Relaxed crystal structures

Na2SnGeP2 (Pmc21), relaxed in r2SCAN+rVV10:
{"group": "Pmc2_1", "cell": {"a": 3.76, "b": 6.527, "c": 11.33}, "sites": [["Na", "2a", 0, 0.3466, -0.0175], ["Na", "2b", 0.5, 0.8256, 0], ["Sn", "2a", 0, 0.01, 0.279], ["Ge", "2b", 0.5, 0.4925, 0.2741], ["P", "2a", 0, 0.6553, 0.174], ["P", "2b", 0.5, 0.1824, 0.1605]]}

LiSn2O3(OH)3 (Cm), relaxed in r2SCAN+rVV10:
{"group": "Cm", "cell": {"a": 5.473, "b": 9.497, "c": 4.978, "beta": 111.84}, "sites": [["Li", "2a", 0, 0, 0], ["Sn", "4b", 0.0077, 0.3336, 0.0237], ["O", "2a", 0.4398, 0, 0.2662], ["O", "4b", 0.9148, 0.1755, 0.2663], ["O", "2a", 0.5883, 0, 0.8132], ["O", "4b", 0.1105, 0.1749, 0.8123], ["H", "2a", 0.5026, 0, 0.4884], ["H", "4b", 0.9936, 0.175, 0.4895]]}

NaScSnN2 (P63mc), relaxed in r2SCAN+rVV10:
{"group": "P6_3mc", "cell": {"a": 3.289, "c": 16.368}, "sites": [["Na", "2a", 0, 0, 0], ["N", "2b", "1/3", "2/3", 0.0946], ["Sc", "2b", "1/3", "2/3", 0.6476], ["N", "2a", 0, 0, 0.2537], ["Sn", "2b", "1/3", "2/3", 0.3221]]}

NaCaSnON (P63mc), relaxed in r2SCAN+rVV10:
{"group": "P6_3mc", "cell": {"a": 3.364, "c": 16.412}, "sites": [["Na", "2a", 0, 0, 0], ["O", "2b", "1/3", "2/3", 0.0809], ["Ca", "2b", "1/3", "2/3", 0.6502], ["N", "2a", 0, 0, 0.2582], ["Sn", "2b", "1/3", "2/3", 0.325]]}

NaMgSnPS (P63mc), relaxed in r2SCAN+rVV10:
{"group": "P6_3mc", "cell": {"a": 3.827, "c": 17.648}, "sites": [["Na", "2a", 0, 0, 0], ["S", "2b", "1/3", "2/3", 0.0941], ["Mg", "2b", "1/3", "2/3", 0.659], ["P", "2a", 0, 0, 0.2704], ["Sn", "2b", "1/3", "2/3", 0.3478]]}
